Relaxed surfaces of Sr3Ca3RhPd2 (P-62m)

Miller indices refer to the conventional cell with roughly a = 8.1 Å, c = 4.6 Å. A slab's termination, or an adsorbate's site, needn't be the most stable one. Unless it was free, the lattice is the bulk crystal's, which may come from another functional.

A (10-10) slab (6 Ca, 4 Pd, 2 Rh and 6 Sr atoms), relaxed in r2SCAN:
18
Lattice="4.559 0 0 0 8.1084 0 0 0 28.1988" pbc="T T F"
Sr 0 6.389 7.623
Ca 2.279 2.951 8.66
Pd 2.279 8.082 8.738
Rh 0 3.966 10.526
Ca 2.279 5.907 10.559
Sr 0 0.698 10.724
Ca 2.279 2.979 12.261
Pd 2.279 8.013 12.985
Sr 0 5.619 13.467
Sr 0 1.565 14.732
Pd 2.279 3.959 15.214
Ca 2.279 7.033 15.937
Sr 0 4.752 17.475
Ca 2.279 1.853 17.64
Rh 0 8.02 17.673
Pd 2.279 4.028 19.46
Ca 2.279 7.006 19.539
Sr 0 2.335 20.576

A (11-20) slab (9 Ca, 6 Pd, 3 Rh and 9 Sr atoms), relaxed in r2SCAN with the first 9 atoms held:
27
Lattice="4.559 0 0 0 14.0441 0 0 0 26.5092" pbc="T T F"
Ca 2.279 7.022 11.754
Sr 0 4.134 12.087
Sr 0 9.91 12.087
Sr 0 0 13.036
Pd 2.279 2.341 13.755
Rh 0 7.022 13.755
Pd 2.279 11.703 13.755
Ca 2.279 5.29 14.755
Ca 2.279 8.755 14.755
Ca 2.279 0 7.646
Sr 0 3.185 8.156
Sr 0 10.859 8.156
Sr 0 7.022 8.896
Rh 0 0 9.537
Pd 2.279 4.681 9.789
Pd 2.279 9.363 9.789
Ca 2.279 1.725 10.654
Ca 2.279 12.319 10.654
Ca 2.279 0 15.859
Sr 0 2.87 16.151
Sr 0 11.174 16.151
Sr 0 7.022 17.434
Pd 2.279 4.529 17.482
Pd 2.279 9.515 17.482
Rh 0 0 17.731
Ca 2.279 1.765 18.918
Ca 2.279 12.279 18.918

A (21-30) slab (12 Ca, 8 Pd, 4 Rh and 12 Sr atoms), relaxed in r2SCAN with the first 12 atoms held:
36
Lattice="4.559 0 0 0 21.4528 0 0 0 26.8553" pbc="T T F"
Sr 0 19.834 11.446
Pd 2.279 6.129 11.653
Rh 0 1.532 12.537
Sr 0 11.715 13.008
Ca 2.279 3.423 13.192
Ca 2.279 8.816 13.227
Sr 0 15.954 13.159
Pd 2.279 18.388 13.422
Ca 2.279 0.02 13.847
Sr 0 6.043 14.1
Pd 2.279 13.791 14.307
Rh 0 9.194 15.192
Sr 0 18.468 7.798
Ca 2.279 15.052 7.853
Sr 0 11.95 8.948
Pd 2.279 19.742 9.357
Rh 0 15.236 9.758
Sr 0 4.349 10.416
Sr 0 8.285 10.395
Ca 2.279 1.102 10.461
Ca 2.279 17.15 10.518
Pd 2.279 10.732 10.842
Ca 2.279 13.787 11.143
Pd 2.279 4.633 15.741
Sr 0 19.407 15.668
Ca 2.279 11.029 15.835
Ca 2.279 16.599 15.916
Sr 0 2.24 16.148
Ca 2.279 7.62 16.646
Sr 0 13.886 16.611
Pd 2.279 21.288 16.669
Rh 0 16.961 17.747
Pd 2.279 12.579 18.257
Ca 2.279 18.9 18.593
Sr 0 10.609 18.781
Ca 2.279 15.427 19.235

A (0001) slab (9 Ca, 6 Pd, 3 Rh and 9 Sr atoms), relaxed in r2SCAN with the first 9 atoms held:
27
Lattice="8.1084 0 0 -4.0542 7.0221 0 0 0 26.7974" pbc="T T F"
Rh 0 0 12.259
Sr 3.335 0 12.259
Sr -1.668 2.888 12.259
Sr 2.387 4.134 12.259
Ca 6.108 0 14.538
Ca 1 1.733 14.538
Pd 4.054 2.341 14.538
Pd 0 4.681 14.538
Ca -3.054 5.29 14.538
Sr 3.016 0 7.55
Sr -1.508 2.612 7.55
Sr 2.546 4.41 7.55
Rh 0 0 8.165
Pd 4.054 2.341 9.715
Pd 0 4.681 9.715
Ca 6.036 0 10.007
Ca 1.036 1.794 10.007
Ca -3.018 5.228 10.007
Sr 3.224 0 16.789
Sr -1.612 2.792 16.789
Sr 2.442 4.23 16.789
Rh 0 0 17.085
Pd 4.054 2.341 18.66
Pd 0 4.681 18.66
Ca 5.846 0 19.235
Ca 1.131 1.959 19.235
Ca -2.923 5.063 19.235
